Relaxed surfaces of GdRu2Si2 (I4/mmm)

Miller indices refer to the conventional cell with roughly a = 4.2 Å, c = 9.6 Å. A slab's termination, or an adsorbate's site, needn't be the most stable one. Unless it was free, the lattice is the bulk crystal's, which may come from another functional.

A (103) slab (5 Gd, 10 Ru and 10 Si atoms, net moment 35.9 μB), relaxed in r2SCAN:
25
Lattice="4.1735 0 0 -2.0867 7.8909 0 0 0 26.813" pbc="T T F"
Ru 2.087 1.494 7.786
Si 0 7.078 8.106
Si 0 2.195 8.579
Gd 2.087 4.531 8.552
Ru 2.087 7.717 8.957
Ru 0 6.028 10.204
Si 0 3.679 10.648
Gd 2.087 1.269 10.762
Si 2.087 6.73 11.11
Ru 2.087 4.39 11.51
Ru 0 2.732 12.793
Si 0 0.398 13.133
Gd 0 5.849 13.407
Si 2.087 3.409 13.68
Ru 2.087 1.074 14.02
Ru 2.087 7.308 15.303
Si 2.087 4.967 15.703
Gd 0 2.537 16.051
Si 2.087 0.127 16.165
Ru 0 5.669 16.609
Ru 2.087 3.98 17.856
Si 2.087 1.612 18.234
Gd 2.087 7.167 18.261
Si 0 4.619 18.707
Ru 0 2.312 19.027

A (112) slab (5 Gd, 10 Ru and 10 Si atoms, net moment 35.7 μB), relaxed in r2SCAN:
25
Lattice="5.6378 0 0 0 5.9022 0 0 0 26.7827" pbc="T T F"
Si 2.962 0 7.796
Ru 1.325 1.525 8.437
Gd 4.045 2.951 8.439
Ru 1.325 4.377 8.437
Si 5.21 0 8.981
Si 1.461 2.951 10.277
Gd 2.5 0 10.83
Ru 5.349 1.462 10.861
Ru 5.349 4.44 10.861
Si 3.645 2.951 11.575
Si 5.551 0 12.717
Ru 3.822 1.464 13.391
Gd 1.003 2.951 13.391
Ru 3.822 4.438 13.391
Si 2.094 0 14.066
Si 4 2.951 15.207
Ru 2.296 1.462 15.921
Ru 2.296 4.44 15.921
Gd 5.144 0 15.953
Si 0.546 2.951 16.506
Si 2.435 0 17.802
Ru 0.682 1.525 18.346
Gd 3.6 2.951 18.344
Ru 0.682 4.377 18.346
Si 4.683 0 18.987

A (001) slab (6 Gd, 12 Ru and 12 Si atoms, net moment 43.1 μB), relaxed in r2SCAN:
30
Lattice="5.9022 0 0 0 5.9022 0 0 0 29.7911" pbc="T T F"
Gd 0 0 8.11
Si 2.951 0 8.998
Si 0 2.951 8.997
Ru 1.497 1.497 10.098
Ru 4.405 1.497 10.098
Ru 1.497 4.405 10.098
Ru 4.405 4.405 10.098
Si 0 0 11.215
Si 2.951 2.951 11.268
Gd 2.951 0 12.472
Gd 0 2.951 12.485
Si 0 0 13.774
Si 2.951 2.951 13.793
Ru 1.475 1.476 14.896
Ru 4.427 1.476 14.896
Ru 1.475 4.427 14.896
Ru 4.427 4.427 14.896
Si 2.951 0 15.999
Si 0 2.951 16.017
Gd 0 0 17.306
Gd 2.951 2.951 17.319
Si 2.951 0 18.523
Si 0 2.951 18.576
Ru 1.497 1.454 19.693
Ru 4.405 1.454 19.693
Ru 1.497 4.448 19.693
Ru 4.405 4.448 19.693
Si 0 0 20.794
Si 2.951 2.951 20.793
Gd 0 2.951 21.681

A (100) slab (5 Gd, 10 Ru and 10 Si atoms, net moment 36.7 μB), relaxed in r2SCAN:
25
Lattice="4.1735 0 0 0 9.6074 0 0 0 23.727" pbc="T T F"
Ru 2.087 2.362 7.749
Si 0 3.483 7.689
Si 0 6.124 7.689
Ru 2.087 7.245 7.749
Gd 0 0 7.803
Gd 2.087 4.804 9.697
Si 2.087 1.269 9.812
Ru 0 2.395 9.791
Ru 0 7.213 9.791
Si 2.087 8.338 9.812
Gd 0 0 11.863
Ru 2.087 2.426 11.863
Si 0 3.547 11.863
Si 0 6.06 11.863
Ru 2.087 7.181 11.863
Si 2.087 1.269 13.915
Ru 0 2.395 13.936
Ru 0 7.213 13.936
Si 2.087 8.338 13.915
Gd 2.087 4.804 14.03
Gd 0 0 15.924
Ru 2.087 2.362 15.978
Si 0 3.483 16.038
Si 0 6.124 16.038
Ru 2.087 7.245 15.978

A (001) slab (3 Gd, 6 Ru and 6 Si atoms, net moment 21.8 μB), relaxed in r2SCAN with the first 5 atoms held:
15
Lattice="4.1735 0 0 0 4.1735 0 0 0 28.5066" pbc="T T F"
Si 2.087 2.087 12.494
Ru 2.087 0 13.611
Ru 0 2.087 13.611
Si 0 0 14.729
Gd 2.087 2.087 16.013
Si 0 0 7.818
Ru 2.087 0 8.823
Ru 0 2.087 8.823
Si 2.087 2.087 9.907
Gd 0 0 11.172
Si 0 0 17.279
Ru 2.087 0 18.44
Ru 0 2.087 18.44
Si 2.087 2.087 19.622
Gd 0 0 20.507

A (213) slab (7 Gd, 14 Ru and 14 Si atoms, net moment 50 μB), relaxed in r2SCAN:
35
Lattice="5.6378 0 0 1.5448 9.2035 0 0 0 25.8616" pbc="T T F"
Ru 1.155 0.971 7.787
Si 6.941 8.344 7.979
Gd 4.173 2.107 8.24
Si 2.975 5.064 8.377
Ru 1.307 3.51 8.608
Ru 1.304 6.415 9.242
Si 5.171 4.823 9.478
Gd 4.065 7.856 9.624
Si 1.469 1.645 9.984
Ru 5.358 0.043 10.128
Ru 5.343 2.914 10.93
Si 3.642 1.286 11.203
Gd 2.52 4.298 11.354
Si 1.442 7.296 11.451
Ru 5.34 5.723 11.683
Ru 5.352 8.539 12.502
Si 3.625 6.937 12.758
Gd 1.003 0.778 12.931
Si 5.565 3.822 13.104
Ru 3.837 2.22 13.359
Ru 3.849 5.036 14.179
Si 2.11 3.463 14.411
Gd 6.67 6.462 14.508
Si 4.003 0.269 14.659
Ru 3.847 7.846 14.932
Ru 2.287 1.513 15.733
Si 2.082 9.114 15.877
Gd 5.125 2.903 16.238
Si 4.018 5.936 16.384
Ru 2.248 4.345 16.619
Ru 2.244 7.249 17.254
Si 6.214 5.696 17.484
Gd 5.017 8.652 17.621
Si 2.249 2.415 17.883
Ru 0.852 0.585 18.075

A (211) slab (12 Gd, 24 Ru and 24 Si atoms, net moment 85.4 μB), relaxed in r2SCAN:
60
Lattice="8.1621 0 0 -1.3862 11.19 0 0 0 26.3731" pbc="T T F"
Gd 6.735 11.093 8.024
Ru 5.234 1.055 8.31
Ru 4.455 6.781 8.326
Si 1.309 2.699 8.486
Si 0.482 8.291 8.515
Si 2.922 0.843 8.857
Si 2.161 6.5 8.88
Ru 7.251 2.639 9.12
Ru 6.42 8.364 9.1
Gd 4.234 3.621 9.53
Gd 3.532 9.311 9.49
Ru 1.281 4.544 9.894
Ru 0.553 10.154 9.938
Si 6.345 0.845 10.303
Si 5.662 6.425 10.261
Si 7.171 4.469 10.622
Si 6.436 10.059 10.745
Ru 4.057 0.775 10.917
Ru 3.385 6.392 10.886
Gd 1.037 1.697 11.415
Gd 0.338 7.28 11.417
Ru 6.206 2.632 11.821
Ru 5.515 8.194 11.834
Si 2.43 4.523 11.979
Si 1.742 10.113 12.035
Si 3.944 2.5 12.522
Si 3.249 8.111 12.507
Ru 0.182 4.432 12.694
Ru -0.503 10.016 12.743
Gd 5.333 5.315 13.169
Gd 4.644 10.941 13.204
Ru 2.317 6.24 13.63
Ru 3.019 0.634 13.679
Si 7.419 2.566 13.851
Si 6.728 8.146 13.866
Si 0.072 6.143 14.338
Si 0.771 0.543 14.395
Ru 4.462 8.062 14.539
Ru 5.157 2.434 14.552
Gd 2.164 3.37 14.958
Gd 1.477 8.976 14.957
Ru 7.306 4.291 15.456
Ru 6.592 9.865 15.487
Si 3.541 6.197 15.628
Si 4.192 0.597 15.751
Si 5.018 4.221 16.07
Si 4.315 9.831 16.112
Ru 1.262 6.102 16.435
Ru 1.92 0.523 16.479
Gd 7.129 1.445 16.843
Gd 6.445 6.945 16.883
Ru 4.112 2.427 17.253
Ru 3.557 7.892 17.273
Si 0.279 4.224 17.516
Si -0.346 9.756 17.494
Si 1.892 2.367 17.888
Si 1.333 7.966 17.859
Ru 5.522 9.475 18.047
Ru 6.129 4.011 18.063
Gd 3.241 5.163 18.349

A (116) slab (8 Gd, 16 Ru and 16 Si atoms, net moment 57 μB), relaxed in r2SCAN:
40
Lattice="5.9022 0 0 0 10.0726 0 0 0 25.7887" pbc="T T F"
Si 0 3.048 7.731
Ru 1.549 4.781 8.072
Ru 4.353 4.781 8.072
Si 0 6.546 8.298
Gd 0 9.816 8.274
Si 2.951 0.3 9.101
Ru 1.484 2.143 9.31
Ru 4.418 2.143 9.31
Gd 2.951 7.104 9.438
Si 2.951 3.97 9.732
Si 0 7.758 10.539
Gd 0 4.583 10.641
Ru 1.483 9.612 10.786
Ru 4.42 9.612 10.786
Si 0 1.401 11.009
Si 2.951 5.193 11.93
Gd 2.951 1.98 12.163
Ru 1.487 7.034 12.209
Ru 4.415 7.034 12.209
Si 2.951 8.855 12.516
Si 0 2.599 13.273
Ru 1.464 4.421 13.58
Ru 4.438 4.421 13.58
Gd 0 9.474 13.626
Si 0 6.261 13.859
Si 2.951 10.054 14.78
Ru 1.468 1.843 15.003
Ru 4.434 1.843 15.003
Gd 2.951 6.871 15.148
Si 2.951 3.696 15.25
Si 0 7.485 16.057
Gd 0 4.351 16.351
Ru 1.467 9.312 16.479
Ru 4.435 9.312 16.479
Si 0 1.082 16.688
Gd 2.951 1.639 17.515
Si 2.951 4.909 17.491
Ru 1.402 6.674 17.717
Ru 4.5 6.674 17.717
Si 2.951 8.407 18.058
